Relaxed surfaces of Ba5Ta4O15 (P-3m1)

Miller indices refer to the conventional cell with roughly a = 5.7 Å, c = 11.7 Å. A slab's termination, or an adsorbate's site, needn't be the most stable one. Unless it was free, the lattice is the bulk crystal's, which may come from another functional.

A (0001) slab (5 Ba, 15 O and 4 Ta atoms), relaxed in LDA:
24
Lattice="5.7117 0 0 -2.8558 4.9465 0 0 0 25.86" pbc="T T F"
Ba 0 3.298 8.143
O 1.41 0.814 8.401
O 4.302 0.814 8.401
O 2.856 3.318 8.401
Ta 0 0 9.245
Ba 2.856 1.649 10.379
O 0 1.672 10.684
O -1.408 4.11 10.684
O 1.408 4.11 10.684
Ta 0 3.298 11.737
Ba 0 0 12.93
O 2.856 0 12.93
O -1.428 2.473 12.93
O 1.428 2.473 12.93
Ta 2.856 1.649 14.123
O 1.448 0.836 15.176
O 4.264 0.836 15.176
O 2.856 3.274 15.176
Ba 0 3.298 15.481
Ta 0 0 16.615
O 0 1.628 17.459
O -1.446 4.132 17.459
O 1.446 4.132 17.459
Ba 2.856 1.649 17.717

A (01-13) slab (20 Ba, 60 O and 16 Ta atoms), relaxed in LDA:
96
Lattice="5.7117 0 0 -2.8558 18.8545 0 0 0 28.0057" pbc="T T F"
O 2.888 1.744 7.485
O 0.033 9.209 7.927
Ta 2.889 0.247 8.479
Ba 0.034 6.814 8.544
Ba 2.889 13.086 8.512
O -1.524 18.079 8.53
O 1.588 18.077 8.529
O 2.889 6.434 8.777
O -1.463 15.308 9.193
O 1.528 15.308 9.191
Ta 2.888 16.553 9.247
Ba 2.891 3.828 9.282
O 0.029 4.097 9.419
Ta 0.032 10.059 9.524
O -1.313 11.355 9.451
O 1.378 11.355 9.451
O 2.889 1.086 10.141
O 1.435 8.507 10.217
O 4.341 8.508 10.217
Ba 0.033 1.048 10.408
Ta 2.889 7.258 10.459
Ba 0.033 13.458 10.728
O 2.887 17.213 10.944
O 1.456 5.858 11.022
O 4.32 5.859 11.024
O 2.887 13.193 11.011
Ta 0.033 4.467 11.278
Ba 0.032 16.995 11.403
Ba 2.889 10.601 11.502
O 1.476 3.109 11.602
O 4.301 3.109 11.605
O 0.032 10.482 11.741
Ta 2.888 1.663 12.303
O 1.474 0.45 12.435
O 4.302 0.45 12.435
Ba 0.033 7.792 12.474
O 2.888 7.803 12.496
O -1.392 15.119 12.479
O 1.457 15.119 12.48
Ta 2.888 13.957 12.719
O 0.033 5.034 13.237
Ba 2.889 5.002 13.332
O -1.384 12.426 13.253
O 1.447 12.426 13.253
Ta 0.032 11.119 13.568
Ba 2.888 17.346 13.658
O 2.887 2.383 13.987
O -1.396 9.733 14.003
O 1.459 9.733 14.003
O 0.031 17.083 14.019
Ba 0.032 2.12 14.348
Ta 2.888 8.347 14.437
Ba 0.033 14.464 14.674
O 1.472 7.04 14.753
O 4.303 7.039 14.753
O 2.889 14.432 14.768
Ta 0.032 5.509 15.287
O 1.464 4.347 15.526
O 4.313 4.347 15.526
O 0.032 11.663 15.51
Ba 2.889 11.674 15.531
O 1.474 0.161 15.571
O 4.302 0.161 15.57
Ta 0.033 17.803 15.702
O 2.887 8.984 16.264
O -1.38 16.356 16.404
O 1.445 16.356 16.401
Ba 0.033 8.865 16.504
Ba 2.888 2.47 16.603
Ta 2.889 14.999 16.728
O 0.032 6.273 16.994
O -1.4 13.607 16.984
O 1.464 13.607 16.982
O 0.031 2.253 17.062
Ba 2.889 6.008 17.278
Ta 0.033 12.208 17.547
Ba 2.889 18.417 17.598
O -1.42 10.959 17.788
O 1.485 10.957 17.788
O 0.033 18.38 17.865
Ta 2.888 9.407 18.481
O 1.543 8.11 18.555
O 4.233 8.111 18.555
O 2.885 15.369 18.587
Ba 0.035 15.638 18.723
Ta 0.032 2.913 18.759
O 1.393 4.157 18.813
O 4.384 4.157 18.814
O 0.033 13.031 19.229
Ta 2.889 0.364 19.526
O 1.332 1.387 19.476
O 4.444 1.389 19.477
Ba 0.033 6.38 19.493
Ba 2.89 12.652 19.462
O 2.889 10.256 20.078
O 0.032 17.722 20.521

A (01-12) slab (15 Ba, 45 O and 12 Ta atoms), relaxed in LDA:
72
Lattice="5.7117 0 0 0 15.2694 0 0 0 27.1036" pbc="T T F"
O 2.903 1.666 7.569
O 1.319 14.276 8.013
O 4.457 14.263 8.03
Ta 2.892 15.243 8.189
O 1.493 11.498 8.306
O 4.321 11.483 8.3
Ta 0.045 12.595 8.438
Ba 2.899 9.497 8.931
O 0.036 8.557 9.322
O 2.895 5.852 9.643
Ba 0.04 6.03 9.595
Ba 2.896 3.173 9.731
O 0.038 3.329 9.924
O 2.887 0.406 10.007
Ba 0.037 0.307 10.226
O 0.044 12.938 10.231
Ba 2.899 12.53 10.518
Ta 0.04 9.141 11.092
O 1.478 10.318 11.083
O 4.316 10.321 11.086
Ta 2.895 6.238 11.504
O 1.449 7.525 11.453
O 4.339 7.526 11.454
Ta 0.039 3.351 11.837
O 1.46 4.797 11.758
O 4.328 4.797 11.759
O 1.486 2.018 11.891
O 4.302 2.017 11.89
O 1.47 14.534 12.117
O 4.314 14.531 12.113
Ta 2.893 0.448 12.243
Ba 0.039 12.341 12.794
Ba 2.896 9.322 13.135
O 2.894 11.985 13.063
O 0.039 9.236 13.261
Ba 0.04 6.41 13.552
O 2.893 6.41 13.552
O 0.039 3.583 13.843
O 2.894 0.834 14.04
Ba 2.896 3.497 13.968
Ba 0.039 0.478 14.31
Ta 2.893 12.371 14.861
O 1.47 13.555 14.986
O 4.314 13.558 14.991
O 1.486 10.802 15.212
O 4.302 10.802 15.213
O 1.46 8.022 15.346
O 4.328 8.022 15.345
Ta 0.039 9.468 15.266
Ta 2.895 6.582 15.599
O 1.449 5.294 15.651
O 4.339 5.293 15.65
O 1.478 2.501 16.02
O 4.316 2.498 16.017
Ta 0.04 3.678 16.012
Ba 2.899 0.289 16.585
Ba 0.037 12.512 16.878
O 0.044 15.15 16.872
O 2.887 12.413 17.096
O 0.038 9.49 17.18
Ba 2.896 9.646 17.372
Ba 0.04 6.789 17.509
O 2.895 6.967 17.461
O 0.036 4.262 17.782
Ba 2.899 3.322 18.172
Ta 0.045 0.224 18.666
O 1.493 1.321 18.798
O 4.321 1.336 18.804
Ta 2.892 12.846 18.915
O 1.319 13.813 19.091
O 4.457 13.825 19.074
O 2.903 11.153 19.535

A (10-10) slab (15 Ba, 45 O and 12 Ta atoms), relaxed in LDA:
72
Lattice="5.7117 0 0 0 11.6312 0 0 0 30.6394" pbc="T T F"
O 5.67 0.054 7.554
O 2.822 4.506 8.555
Ba 5.675 9.229 8.702
Ba 5.669 5.119 8.804
Ta 5.673 1.132 8.98
O 2.81 9.499 9.05
O 1.477 2.117 9.379
O 4.16 2.118 9.385
O 1.308 7.143 9.475
O 4.324 7.146 9.47
Ta 2.816 3.629 10.12
Ta 2.816 7.95 10.193
O 5.675 11.513 10.363
Ba 2.817 11.496 10.5
O 1.366 4.441 10.97
O 4.262 4.442 10.976
O 1.338 9.325 11.307
O 4.296 9.326 11.304
O 2.819 7.125 11.933
O 2.815 2.205 12.006
Ba 5.673 6.657 11.955
Ba 5.672 2.531 12.057
Ta 5.673 10.319 12.147
O 1.38 11.619 12.853
O 4.252 11.619 12.851
O 5.675 4.546 13.612
Ba 2.817 5.063 13.556
Ta 2.816 1.234 13.664
Ba 2.817 9.067 13.663
O 5.671 9.368 13.783
O 1.387 2.264 14.457
O 4.246 2.265 14.455
O 1.374 7.082 14.529
O 4.256 7.082 14.534
O 2.818 0 15.32
Ba 5.672 0 15.32
Ta 5.672 3.715 15.276
Ta 5.672 7.916 15.363
O 1.374 4.549 16.11
O 4.256 4.55 16.106
O 1.387 9.367 16.182
O 4.246 9.366 16.185
O 5.671 2.263 16.857
Ba 2.817 2.565 16.976
O 5.675 7.085 17.028
Ta 2.816 10.397 16.976
Ba 2.817 6.568 17.084
O 1.38 0.012 17.787
O 4.252 0.012 17.788
Ta 5.673 1.312 18.493
Ba 5.672 9.1 18.582
O 2.815 9.426 18.634
O 2.819 4.506 18.706
Ba 5.673 4.974 18.684
O 1.338 2.307 19.332
O 4.296 2.305 19.335
O 1.366 7.19 19.669
O 4.262 7.19 19.664
Ba 2.817 0.135 20.139
O 5.675 0.118 20.276
Ta 2.816 3.682 20.446
Ta 2.816 8.002 20.52
O 1.308 4.488 21.165
O 4.324 4.485 21.17
O 1.477 9.515 21.26
O 4.16 9.513 21.254
O 2.81 2.132 21.589
Ta 5.673 10.5 21.659
Ba 5.669 6.512 21.836
Ba 5.675 2.402 21.937
O 2.822 7.125 22.085
O 5.67 11.577 23.086
